Relaxed surfaces of CoFe3Si4 (P3)

Miller indices refer to the conventional cell with roughly a = 6.2 Å, c = 7.6 Å. A slab's termination, or an adsorbate's site, needn't be the most stable one. Unless it was free, the lattice is the bulk crystal's, which may come from another functional.

A (10-11) slab (9 Co, 27 Fe and 36 Si atoms, net moment 11.7 μB), relaxed in PBEsol with the first 24 atoms held:
72
Lattice="6.2287 0 0 3.1144 9.338 0 0 0 26.1562" pbc="T T F"
Fe 1.56 0.701 11.473
Co 4.675 3.79 11.495
Fe 7.791 6.91 11.499
Si 5.661 1.531 11.582
Si 2.549 4.672 11.568
Si 5.66 7.776 11.566
Si 3.114 2.114 12.378
Si 6.229 5.236 12.385
Si 3.114 8.351 12.386
Co 7.1 3.107 12.46
Fe 3.983 6.227 12.464
Fe 7.073 9.329 12.477
Fe 6.229 0.872 13.702
Fe 3.114 3.952 13.679
Fe 6.229 7.073 13.685
Si 5.25 3.101 13.787
Si 2.134 6.21 13.779
Si 5.226 9.324 13.766
Si 1.544 2.536 14.587
Si 4.663 5.641 14.583
Si 7.799 8.756 14.568
Co 3.797 1.546 14.667
Fe 6.911 4.664 14.673
Fe 3.824 7.768 14.683
Fe 1.477 0.706 7.235
Si 5.535 1.675 7.202
Fe 4.586 3.846 7.241
Si 2.438 4.797 7.201
Si 5.62 7.873 7.241
Co 7.759 6.909 7.288
Si 6.254 5.289 7.835
Si 3.122 2.16 7.858
Si 3.119 8.381 7.854
Fe 4.028 0.056 8.07
Fe 7.124 3.154 8.06
Co 4.046 6.278 8.073
Fe 6.25 0.853 9.306
Fe 3.144 3.986 9.297
Fe 6.206 7.072 9.335
Si 5.291 3.084 9.398
Si 2.154 6.225 9.379
Si 5.296 9.301 9.402
Si 1.588 2.534 10.149
Si 4.663 5.644 10.176
Si 7.789 8.754 10.166
Fe 3.829 1.559 10.278
Co 6.932 4.676 10.255
Fe 3.798 7.779 10.27
Co 1.551 0.685 15.897
Fe 4.668 3.783 15.898
Fe 7.8 6.925 15.88
Si 5.643 1.554 15.992
Si 2.536 4.652 15.978
Si 5.656 7.759 15.997
Si 3.109 2.127 16.798
Si 6.195 5.277 16.751
Fe 3.962 6.194 16.823
Si 3.115 8.365 16.786
Co 7.109 9.298 16.82
Fe 7.084 3.117 16.857
Fe 6.264 0.916 18.089
Fe 3.125 4.018 18.099
Fe 6.275 7.105 18.096
Si 5.257 3.129 18.289
Si 2.175 6.245 18.31
Si 5.288 9.327 18.324
Fe 3.824 1.49 18.915
Fe 6.953 4.573 18.917
Si 4.73 5.604 18.923
Co 3.792 7.747 18.865
Si 7.883 8.668 18.931
Si 1.669 2.391 18.964

A (10-11) slab (9 Co, 27 Fe and 36 Si atoms, net moment 12.8 μB), relaxed in PBEsol with the first 24 atoms held:
72
Lattice="6.2287 0 0 3.1144 9.338 0 0 0 26.1479" pbc="T T F"
Fe 6.229 0.851 11.479
Fe 3.114 3.988 11.496
Fe 6.229 7.068 11.473
Si 5.226 3.102 11.56
Si 2.136 6.217 11.582
Si 5.248 9.326 11.573
Si 1.57 2.534 12.363
Si 4.659 5.652 12.381
Si 7.778 8.757 12.378
Fe 3.824 1.546 12.478
Co 6.911 4.662 12.461
Fe 3.797 7.78 12.467
Fe 1.56 0.701 13.671
Co 4.675 3.79 13.693
Fe 7.791 6.91 13.696
Si 5.661 1.531 13.78
Si 2.549 4.672 13.765
Si 5.66 7.776 13.764
Si 3.114 2.114 14.576
Si 6.229 5.236 14.583
Si 3.114 8.351 14.584
Co 7.1 3.107 14.658
Fe 3.983 6.227 14.661
Fe 7.073 9.329 14.675
Si 5.368 3 7.192
Si 2.202 6.141 7.219
Fe 6.29 7.09 7.21
Si 5.349 9.217 7.189
Fe 6.306 0.836 7.261
Fe 3.207 3.972 7.261
Si 1.546 2.52 7.85
Si 4.678 5.64 7.832
Si 7.752 8.731 7.869
Fe 3.76 1.535 8.061
Fe 6.886 4.636 8.062
Co 3.749 7.751 8.074
Fe 1.537 0.698 9.287
Fe 4.648 3.824 9.286
Co 7.803 6.901 9.346
Si 5.652 7.784 9.348
Si 5.6 1.586 9.398
Si 2.49 4.685 9.407
Si 3.096 2.131 10.169
Si 6.216 5.24 10.156
Si 3.114 8.359 10.169
Fe 7.073 3.108 10.272
Co 3.992 6.227 10.261
Fe 7.084 9.337 10.26
Fe 6.221 0.849 15.907
Fe 3.115 3.955 15.874
Fe 6.227 7.075 15.882
Si 5.259 3.096 15.989
Si 2.134 6.202 15.985
Si 5.232 9.311 15.98
Si 4.699 5.586 16.742
Co 3.797 1.574 16.801
Si 1.571 2.484 16.761
Fe 6.925 4.641 16.839
Si 7.787 8.729 16.78
Fe 3.82 7.744 16.869
Co 1.493 0.612 18.088
Fe 4.637 3.743 18.093
Fe 7.76 6.84 18.085
Si 5.594 1.533 18.322
Si 2.52 4.623 18.283
Si 5.655 7.755 18.283
Co 3.976 0.039 18.862
Si 3.019 2.166 18.919
Fe 7.082 3.154 18.907
Si 6.12 5.326 18.938
Fe 3.957 6.302 18.896
Si 2.966 8.447 18.958

A (01-12) slab (12 Co, 36 Fe and 48 Si atoms, net moment 19.2 μB), relaxed in PBEsol with the first 42 atoms held:
96
Lattice="6.2287 0 0 0 13.2095 0 0 0 26.186" pbc="T T F"
Si 5.663 2.892 10.749
Co 3.797 1.588 10.76
Fe 3.797 5.997 10.755
Si 5.66 7.293 10.758
Fe 3.824 10.41 10.764
Si 5.661 11.713 10.778
Fe 0 0.623 11.435
Fe 0 5.004 11.468
Fe 0 9.413 11.459
Co 1.561 2.82 11.631
Fe 1.563 7.227 11.624
Fe 1.56 11.604 11.607
Si 2.112 0.688 12.321
Co 3.985 3.786 12.313
Si 2.136 5.113 12.318
Fe 3.983 8.192 12.306
Si 2.134 9.507 12.322
Fe 3.958 12.609 12.317
Si 4.684 1.491 12.888
Si 4.659 5.913 12.883
Si 4.663 10.312 12.891
Si 0 3.704 13.307
Si 0 8.114 13.297
Si 0 12.519 13.295
Fe 0.71 1.607 13.876
Si 2.547 2.909 13.89
Co 0.683 5.994 13.873
Si 2.549 7.297 13.862
Fe 0.683 10.403 13.868
Si 2.545 11.699 13.87
Fe 3.114 5.029 14.548
Fe 3.114 0.609 14.572
Fe 3.114 9.409 14.581
Fe 4.675 2.801 14.72
Co 4.675 7.225 14.743
Fe 4.677 11.632 14.737
Si 5.248 0.704 15.435
Fe 0.844 3.805 15.43
Si 5.226 5.094 15.434
Co 0.871 8.191 15.426
Si 5.25 9.518 15.431
Fe 0.869 12.598 15.419
Si 0.12 3.738 7.122
Si 0.188 8.208 7.105
Si 0.133 12.54 7.129
Si 2.544 7.255 7.642
Fe 0.687 1.553 7.694
Si 2.557 2.862 7.664
Fe 0.652 5.968 7.698
Co 0.696 10.394 7.727
Si 2.573 11.657 7.672
Fe 3.038 0.628 8.326
Fe 3.059 5.053 8.336
Fe 3.089 9.399 8.335
Fe 4.697 2.807 8.506
Fe 4.726 7.194 8.469
Co 4.703 11.64 8.513
Si 5.213 0.672 9.074
Si 5.219 5.038 9.107
Si 5.237 9.509 9.095
Fe 0.909 3.801 9.271
Fe 0.881 8.21 9.27
Co 0.89 12.597 9.29
Si 1.543 1.519 9.795
Si 1.535 5.928 9.8
Si 1.573 10.311 9.792
Si 3.148 3.712 10.16
Si 3.144 8.12 10.173
Si 3.145 12.517 10.165
Si 1.53 1.516 16.02
Si 1.541 5.917 16.02
Si 1.515 10.317 16.012
Si 3.13 3.733 16.385
Si 3.12 8.122 16.399
Si 3.112 12.523 16.395
Fe 3.766 1.606 16.919
Fe 3.791 6.011 16.915
Co 3.78 10.403 16.905
Si 5.685 2.843 17.085
Si 5.676 7.28 17.118
Si 5.694 11.683 17.11
Fe 6.218 0.615 17.685
Fe 6.195 5 17.698
Fe 6.174 9.42 17.693
Co 1.619 11.614 17.828
Fe 1.623 2.847 17.874
Fe 1.6 7.235 17.853
Si 2.122 0.618 18.499
Fe 4.018 3.766 18.489
Si 2.141 5.081 18.539
Fe 3.981 8.205 18.493
Si 2.09 9.481 18.536
Co 3.998 12.586 18.454
Si 4.577 1.536 19.056
Si 4.512 5.989 19.087
Si 4.498 10.408 19.07

A (0001) slab (6 Co, 18 Fe and 24 Si atoms, net moment 10.5 μB), relaxed in PBEsol with the first 18 atoms held:
48
Lattice="6.2287 0 0 -3.1144 5.3942 0 0 0 29.1355" pbc="T T F"
Fe 0 3.596 11.873
Si 0 0 12.166
Fe 3.958 0.491 13.017
Fe 1.56 1.721 13.017
Fe 3.824 3.183 13.017
Si -0.567 2.111 13.757
Si 1.57 3.847 13.757
Si -1.003 4.83 13.757
Fe 0 0 14.443
Si 3.114 1.798 14.692
Co 0.871 2.305 15.551
Co -1.553 3.487 15.551
Co 0.683 4.996 15.551
Si 1.544 0.239 16.313
Si 5.25 1.218 16.313
Si 2.549 3.938 16.313
Fe 3.114 1.798 16.944
Si 0 3.596 17.245
Si 3.114 1.798 7.149
Co 0.915 2.352 8.044
Co -1.535 3.425 8.044
Co 0.619 5.011 8.044
Si 1.549 0.243 8.575
Si 5.243 1.22 8.575
Si 2.55 3.931 8.575
Fe 3.114 1.798 9.414
Si 0 3.596 9.666
Fe 0.692 1.364 10.464
Fe -2.279 4.113 10.464
Fe 1.587 5.311 10.464
Si 2.548 0.33 11.218
Si 4.669 2.042 11.218
Si 2.126 3.022 11.218
Fe 0.694 1.407 18.095
Fe -2.243 4.09 18.095
Fe 1.549 5.292 18.095
Si 2.538 0.322 18.84
Si 4.681 2.037 18.84
Si 2.124 3.035 18.84
Fe 0 3.596 19.53
Si 0 0 19.718
Fe 3.978 0.546 20.685
Fe 1.598 1.677 20.685
Fe 3.767 3.172 20.685
Si -0.583 2.139 21.392
Si 1.553 3.82 21.392
Si -0.971 4.829 21.392
Fe 0 0 21.868

A (11-20) slab (12 Co, 36 Fe and 48 Si atoms, net moment 20.6 μB), relaxed in PBEsol with the first 42 atoms held:
96
Lattice="7.6223 0 0 0 10.7884 0 0 0 26.1875" pbc="T T F"
Fe 1.08 0 10.753
Si 6.425 0 10.753
Si 1.329 3.596 10.753
Fe 3.581 3.596 10.753
Si 3.883 7.192 10.753
Fe 6.133 7.192 10.753
Co 2.188 5.793 11.436
Fe 4.737 9.391 11.436
Fe 7.276 2.212 11.463
Fe 4.737 1.29 11.622
Fe 7.276 4.903 11.597
Co 2.188 8.483 11.624
Co 2.188 1.907 12.314
Si 5.482 3.359 12.302
Fe 4.737 5.502 12.316
Si 0.394 6.941 12.323
Fe 7.276 9.068 12.314
Si 2.95 10.55 12.298
Si 0.394 0.564 12.865
Si 2.95 4.176 12.889
Si 5.482 7.768 12.887
Si 0.394 3.283 13.3
Si 2.95 6.851 13.302
Si 5.482 10.451 13.299
Si 3.883 1.798 13.868
Fe 6.133 1.798 13.868
Fe 1.08 5.394 13.868
Si 6.425 5.394 13.868
Si 1.329 8.99 13.868
Fe 3.581 8.99 13.868
Co 2.188 0.398 14.55
Fe 4.737 3.997 14.55
Fe 7.276 7.606 14.578
Co 2.188 3.089 14.738
Fe 4.737 6.684 14.737
Fe 7.276 10.298 14.712
Fe 4.737 0.108 15.43
Si 0.394 1.547 15.438
Fe 7.276 3.673 15.428
Si 2.95 5.156 15.412
Co 2.188 7.301 15.428
Si 5.482 8.753 15.417
Si 0.292 3.309 7.103
Si 2.739 6.935 7.102
Si 5.332 10.503 7.088
Si 6.412 5.418 7.625
Si 3.871 1.829 7.669
Fe 6.171 1.812 7.69
Fe 1.055 5.421 7.687
Fe 3.657 8.991 7.695
Si 1.375 9.069 7.66
Fe 4.765 3.958 8.332
Fe 7.318 7.551 8.287
Co 2.237 0.355 8.361
Co 2.155 3.112 8.513
Fe 4.702 6.732 8.471
Fe 7.243 10.33 8.487
Si 0.454 1.574 9.083
Si 2.966 5.159 9.062
Si 5.541 8.78 9.094
Fe 4.717 0.116 9.257
Fe 7.241 3.696 9.253
Co 2.165 7.32 9.281
Si 5.482 2.348 9.795
Si 0.399 5.948 9.778
Si 2.957 9.558 9.792
Si 2.93 1.48 10.167
Si 5.453 5.072 10.165
Si 0.369 8.671 10.158
Si 5.495 2.353 16.012
Si 0.426 5.934 16.012
Si 2.971 9.539 16.019
Si 2.925 1.45 16.397
Si 5.454 5.058 16.39
Si 0.396 8.669 16.405
Fe 3.608 3.561 16.913
Fe 6.165 7.172 16.912
Fe 1.089 10.778 16.92
Si 6.431 0.047 17.074
Si 1.331 3.632 17.119
Si 3.873 7.221 17.128
Fe 7.273 2.199 17.703
Co 2.216 5.753 17.664
Fe 4.793 9.373 17.698
Co 2.151 8.526 17.834
Fe 4.697 1.317 17.853
Fe 7.196 4.923 17.857
Co 2.193 1.919 18.467
Fe 4.745 5.507 18.504
Si 0.468 6.993 18.495
Fe 7.256 9.136 18.505
Si 2.975 10.569 18.522
Si 5.511 3.39 18.558
Si 0.471 0.49 19.072
Si 3.033 4.039 19.068
Si 5.616 7.589 19.099

A (01-11) slab (9 Co, 27 Fe and 36 Si atoms, net moment 18 μB), relaxed in PBEsol with the first 27 atoms held:
72
Lattice="6.2287 0 0 -3.1144 9.338 0 0 0 27.0991" pbc="T T F"
Si 2.136 4.82 11.173
Fe 1.563 7.045 11.223
Fe 0.71 0.995 11.473
Si 0 3.163 11.635
Fe 0 9.161 11.796
Si 2.547 2.219 11.92
Si -1.57 5.386 11.972
Fe -2.245 7.728 12.188
Si 2.134 8.962 12.641
Fe 4.675 1.84 12.666
Co 0.683 5.132 12.932
Si 0 7.324 13.096
Fe 3.114 3.998 13.247
Si 1.549 0.194 13.446
Si 2.549 6.365 13.356
Fe 0.844 2.55 13.67
Si -1.003 3.764 14.104
Co -1.553 6.004 14.164
Fe 0.683 9.291 14.397
Si 3.114 2.139 14.563
Fe 3.114 8.117 14.738
Si 5.66 1.174 14.832
Si 1.57 4.332 14.906
Co 0.871 6.687 15.129
Fe 1.563 0.823 15.626
Si -0.979 7.936 15.576
Fe 3.824 4.111 15.876
Fe 0.676 7.218 7.177
Si 3.189 0.138 7.271
Si 2.548 8.527 7.463
Si 1.58 2.259 7.6
Fe 3.057 6.224 7.553
Fe 0.974 4.597 7.864
Si -0.963 5.77 8.045
Fe -1.518 8.027 8.253
Co 3.768 1.964 8.581
Si 3.131 4.145 8.574
Fe 0.016 0.909 8.822
Si -0.571 3.206 8.833
Si 1.486 6.429 9.121
Fe 0.88 8.783 9.316
Si 2.111 0.641 9.679
Co 1.551 2.897 9.827
Fe 3.833 6.144 9.954
Si 3.132 8.364 10.13
Fe -0.039 4.988 10.293
Si -0.582 7.406 10.417
Si 4.708 1.235 10.509
Co 3.986 3.589 10.708
Si 3.113 6.282 16.069
Fe 0.002 2.944 16.193
Si -0.57 5.344 16.346
Si 1.535 8.501 16.379
Fe 3.966 1.501 16.582
Si 2.133 2.736 17.03
Fe 1.565 4.955 17.098
Co -2.432 8.233 17.262
Si -0.009 1.087 17.452
Fe -0.019 7.085 17.729
Si 2.588 0.076 17.817
Si 4.663 3.283 17.793
Fe 3.923 5.729 18.204
Si 2.099 6.965 18.52
Co 1.603 9.146 18.528
Fe 0.702 3.016 18.86
Si -0.041 5.217 18.969
Fe 3.075 1.901 19.147
Si 2.558 4.227 19.224
Si -1.626 7.633 19.34
Co 0.946 0.503 19.363
Si 5.281 1.557 19.931
Fe 4.691 3.761 19.893

A (11-22) slab (15 Co, 45 Fe and 60 Si atoms, net moment 25.7 μB), relaxed in PBEsol with the first 48 atoms held:
120
Lattice="9.8436 0 0 0 10.7884 0 0 0 26.0648" pbc="T T F"
Si 3.636 4.176 10.923
Co 2.682 1.907 10.96
Si 4.977 1.798 11.09
Fe 6.07 3.997 11.079
Fe 6.188 6.684 11.223
Si 3.897 6.851 11.243
Si 7.196 8.753 11.278
Fe 4.744 8.99 11.281
Si 7.566 2.373 11.731
Fe 6.627 0.108 11.76
Si 8.917 0 11.893
Fe 0.181 2.212 11.904
Fe 0.266 4.903 12.008
Si 7.827 5.056 12.049
Si 1.299 6.941 12.102
Fe 8.69 7.192 12.078
Si 1.642 0.564 12.521
Fe 0.719 9.068 12.563
Co 4.097 0.398 12.691
Si 3 8.99 12.706
Co 4.216 3.089 12.837
Si 1.917 3.283 12.858
Si 5.232 5.156 12.876
Fe 2.807 5.394 12.864
Si 5.606 9.57 13.334
Co 4.653 7.301 13.371
Si 6.948 7.192 13.502
Fe 8.041 9.391 13.49
Fe 8.159 1.29 13.635
Si 5.868 1.457 13.654
Si 9.167 3.359 13.689
Fe 6.714 3.596 13.693
Si 9.537 7.768 14.142
Fe 8.598 5.502 14.172
Si 1.044 5.394 14.305
Fe 2.152 7.606 14.316
Fe 2.237 10.298 14.42
Si 3.27 1.547 14.513
Fe 0.817 1.798 14.49
Si 9.797 10.451 14.461
Si 3.612 5.958 14.933
Fe 2.69 3.673 14.974
Si 4.971 3.596 15.118
Co 6.068 5.793 15.103
Co 6.187 8.483 15.249
Fe 4.778 0 15.275
Si 3.888 8.678 15.27
Si 7.203 10.55 15.288
Fe 6.045 2.065 7.248
Si 7.313 7.004 7.221
Si 5.081 10.731 7.197
Si 3.865 5.046 7.264
Fe 6.204 4.953 7.293
Fe 4.938 7.152 7.338
Si 7.645 0.455 7.613
Fe 6.639 9.072 7.815
Si 7.881 3.268 7.869
Si 8.989 8.992 7.883
Co 0.112 0.304 8.009
Si 1.236 5.167 8.025
Fe 8.703 5.404 8.085
Co 0.274 3.101 8.169
Si 1.713 9.542 8.401
Si 2.968 7.21 8.554
Co 0.689 7.324 8.579
Si 1.934 1.524 8.66
Fe 4.069 9.307 8.654
Fe 4.219 1.317 8.844
Si 5.165 3.408 8.838
Fe 2.811 3.682 8.84
Fe 4.649 5.528 9.403
Si 5.627 7.783 9.376
Si 6.965 5.39 9.507
Fe 8.073 7.616 9.51
Fe 8.137 10.304 9.649
Si 5.824 10.47 9.635
Si 9.192 1.568 9.677
Fe 6.757 1.827 9.653
Si 9.534 5.97 10.125
Fe 8.563 3.692 10.151
Si 1.046 3.585 10.278
Co 2.135 5.805 10.275
Co 2.255 8.486 10.418
Si 9.812 8.682 10.429
Si 3.26 10.561 10.41
Fe 0.839 10.786 10.477
Co 6.619 1.903 15.767
Si 7.591 4.187 15.757
Si 8.92 1.805 15.92
Fe 0.152 4.007 15.916
Fe 0.277 6.693 16.025
Si 7.821 6.852 16.068
Si 1.266 8.763 16.101
Fe 8.684 8.992 16.067
Si 1.672 2.372 16.505
Fe 0.742 0.126 16.567
Si 3.123 0.014 16.805
Fe 4.186 2.175 16.807
Si 1.887 5.073 16.81
Fe 2.787 7.184 16.846
Fe 4.231 4.872 16.873
Si 5.217 6.937 17.054
Co 8.013 0.357 17.434
Si 5.684 0.467 17.397
Fe 4.668 9.084 17.375
Co 8.161 3.07 17.629
Fe 6.768 5.394 17.614
Si 6.938 8.981 17.634
Si 5.908 3.295 17.69
Si 9.073 5.196 17.831
Co 8.642 7.426 18.061
Fe 2.052 9.459 18.249
Si 9.543 9.555 18.175
Fe 2.09 1.319 18.381
Fe 0.834 3.599 18.413
Si 1.044 7.269 18.357
Si 9.645 1.495 18.481
Si 3.178 3.408 18.452
Fe 2.769 5.666 18.816
Si 3.529 7.868 18.963

A (20-21) slab (15 Co, 45 Fe and 60 Si atoms, net moment 25.4 μB), relaxed in PBEsol with the first 45 atoms held:
120
Lattice="6.2287 0 0 3.1144 16.1709 0 0 0 26.6392" pbc="T T F"
Fe 3.114 12.368 10.996
Si 6.229 7.239 11.089
Si 5.66 3.482 11.308
Si 5.248 11.563 11.322
Si 4.684 14.227 11.388
Fe 1.563 2.63 11.479
Fe 7.073 5.224 11.762
Fe 6.229 9.362 11.84
Fe 6.939 13.307 11.767
Si 3.114 4.258 11.941
Si 2.549 0.496 12.155
Si 2.136 8.574 12.176
Si 7.778 11.234 12.25
Co 7.79 15.798 12.325
Fe 3.983 2.236 12.594
Fe 3.797 10.318 12.603
Fe 3.114 6.405 12.701
Si 6.229 1.261 12.788
Si 5.226 5.57 13.004
Si 8.776 13.648 13.025
Si 4.659 8.247 13.1
Fe 4.675 12.82 13.146
Co 6.911 7.316 13.446
Co 3.985 15.404 13.44
Fe 6.229 3.382 13.539
Si 6.229 14.425 13.632
Si 2.134 2.577 13.864
Si 1.57 5.242 13.93
Si 5.66 10.667 13.851
Fe 7.791 9.816 14.022
Fe 3.824 4.322 14.31
Fe 7.073 12.41 14.305
Fe 3.114 0.377 14.383
Si 3.114 11.444 14.484
Si 2.549 7.681 14.698
Si 8.364 15.759 14.719
Si 4.663 2.249 14.793
Co 4.675 6.813 14.868
Fe 0.683 1.333 15.146
Fe 3.983 9.421 15.137
Fe 3.114 13.591 15.244
Si 6.229 8.447 15.331
Si 5.226 12.756 15.546
Si 5.661 4.663 15.568
Si 4.659 15.433 15.642
Si 5.675 2.357 7.154
Si 5.414 10.265 7.283
Si 5.179 13.37 7.287
Co 1.543 1.526 7.462
Si 3.119 3.136 7.62
Fe 0.936 4.071 7.637
Fe 6.881 12.002 7.617
Fe 6.289 8.176 7.759
Si 2.215 7.311 7.916
Si 5.53 15.679 7.888
Si 7.872 9.976 7.97
Fe 7.602 14.577 8.115
Co 4.045 1.134 8.329
Si 6.196 0.077 8.372
Co 3.761 9.067 8.365
Fe 3.045 5.209 8.536
Si 5.194 4.44 8.681
Si 4.6 6.953 8.702
Si 2.575 12.493 8.657
Fe 4.689 11.656 8.98
Fe 6.88 6.127 9.177
Fe 3.981 14.251 9.155
Fe 6.183 2.197 9.375
Si 6.283 13.205 9.5
Si 2.147 1.408 9.643
Si 5.65 9.467 9.638
Si 1.546 4.048 9.778
Co 7.816 8.592 9.836
Fe 3.814 3.141 10.061
Fe 7.124 11.174 10.086
Fe 6.238 15.412 10.139
Si 3.136 10.253 10.213
Si 4.649 1.046 10.55
Si 2.52 6.481 10.474
Si 8.365 14.543 10.457
Fe 4.665 5.647 10.605
Co 0.687 0.13 10.883
Co 3.997 8.214 10.919
Fe 1.561 3.843 15.69
Co 7.123 6.413 15.985
Co 6.86 14.518 15.953
Fe 6.243 10.582 16.077
Si 3.122 5.449 16.186
Si 2.54 1.684 16.355
Si 2.14 9.768 16.426
Si 7.799 12.429 16.503
Fe 4.656 0.8 16.562
Fe 3.965 3.396 16.783
Fe 3.151 7.589 16.943
Fe 3.816 11.532 16.866
Si 6.17 2.49 16.956
Si 8.713 14.857 17.174
Si 4.698 9.443 17.259
Si 5.344 6.707 17.361
Co 4.648 13.992 17.404
Fe 0.83 0.466 17.718
Fe 6.938 8.463 17.709
Fe 6.262 4.58 17.809
Si 6.133 15.623 18.019
Si 2.175 3.879 18.196
Si 1.614 6.352 18.22
Si 5.644 11.95 18.213
Fe 7.774 10.976 18.27
Co 3.778 5.498 18.399
Co 7.165 13.631 18.393
Fe 3.046 1.681 18.535
Si 3.037 12.714 18.793
Si 5.089 0.793 19.005
Si 4.659 3.401 18.976
Fe 4.575 8.108 18.99
Si 2.454 8.895 19.013
Fe 0.767 2.3 19.195
Fe 3.944 10.607 19.215
Fe 3.275 15.016 19.281
Si 6.123 9.835 19.388

A (10-12) slab (12 Co, 36 Fe and 48 Si atoms, net moment 17 μB), relaxed in PBEsol with the first 35 atoms held:
96
Lattice="6.2287 0 0 0 13.2095 0 0 0 26.6454" pbc="T T F"
Si 3.114 6.634 11.127
Si 2.549 9.316 11.216
Si 1.549 0.421 11.269
Co 0.871 7.544 11.535
Si 2.112 4.165 11.726
Fe 1.563 11.449 11.896
Fe 0 5.022 11.961
Fe 0.71 2.392 12.072
Si 0 9.576 12.174
Si 5.66 12.243 12.249
Si 4.684 3.363 12.293
Fe 3.983 10.483 12.579
Si 5.25 7.095 12.785
Fe 4.675 1.198 12.916
Fe 3.114 7.933 12.966
Co 3.797 5.336 13.095
Si 3.114 12.512 13.214
Si 2.547 1.944 13.295
Si 1.544 6.295 13.35
Fe 0.844 0.194 13.625
Si 2.134 10.029 13.813
Co 1.561 4.104 13.966
Fe 0 10.874 14.012
Fe 0.683 8.273 14.141
Si 0 2.228 14.239
Si 5.663 4.911 14.328
Si 4.663 9.224 14.382
Co 3.985 3.138 14.648
Si 5.226 12.969 14.839
Fe 4.677 7.044 15.009
Fe 3.114 0.616 15.074
Fe 3.824 11.196 15.185
Si 3.114 5.17 15.287
Si 2.545 7.838 15.361
Si 1.57 12.167 15.406
Si 2.412 10.845 7.269
Fe 0.924 9.069 7.485
Si 2.158 5.705 7.61
Fe 6.217 6.437 7.892
Fe 0.56 3.985 8.016
Si 6.154 11.071 7.951
Co 1.541 12.822 7.964
Si 5.628 0.546 8.147
Si 4.575 4.784 8.065
Co 4.059 12.014 8.443
Si 5.177 8.545 8.478
Fe 4.724 2.654 8.825
Si 3.159 0.875 8.9
Fe 3.786 6.745 8.94
Fe 3.105 9.394 8.9
Si 2.548 3.406 9.046
Si 1.586 7.732 9.165
Fe 0.898 1.705 9.452
Si 2.157 11.471 9.689
Fe 1.552 5.572 9.864
Fe 6.196 12.328 9.911
Co 0.656 9.746 10.017
Si 6.214 3.694 10.168
Si 5.631 6.371 10.199
Si 4.635 10.672 10.203
Fe 3.946 4.586 10.511
Si 5.257 1.214 10.685
Co 4.673 8.477 10.849
Fe 3.117 2.061 10.891
Fe 3.796 12.672 11.039
Fe 0.891 6.092 15.686
Si 2.135 2.713 15.903
Fe 1.566 10.004 16.033
Fe 0.005 3.535 16.079
Co 0.688 0.938 16.177
Si 6.203 8.143 16.334
Si 5.662 10.747 16.424
Si 4.683 1.879 16.475
Fe 3.966 8.977 16.715
Si 5.265 5.621 16.849
Co 4.676 12.881 17.034
Fe 3.816 3.883 17.181
Fe 3.123 6.497 17.166
Si 3.121 11.047 17.326
Si 2.491 0.509 17.495
Si 1.608 4.821 17.619
Co 0.846 11.981 17.773
Fe 1.562 2.629 18.107
Si 2.165 8.496 18.099
Fe 0.59 6.783 18.233
Fe 0.038 9.44 18.206
Si 6.215 0.853 18.41
Si 5.653 3.359 18.532
Si 4.678 7.781 18.618
Fe 4.053 1.587 18.692
Fe 4.553 5.474 19.002
Si 5.261 11.502 19.023
Co 3.797 9.803 19.124
Fe 3.167 12.353 19.151
Si 3.225 3.566 19.401
Si 1.689 10.551 19.399
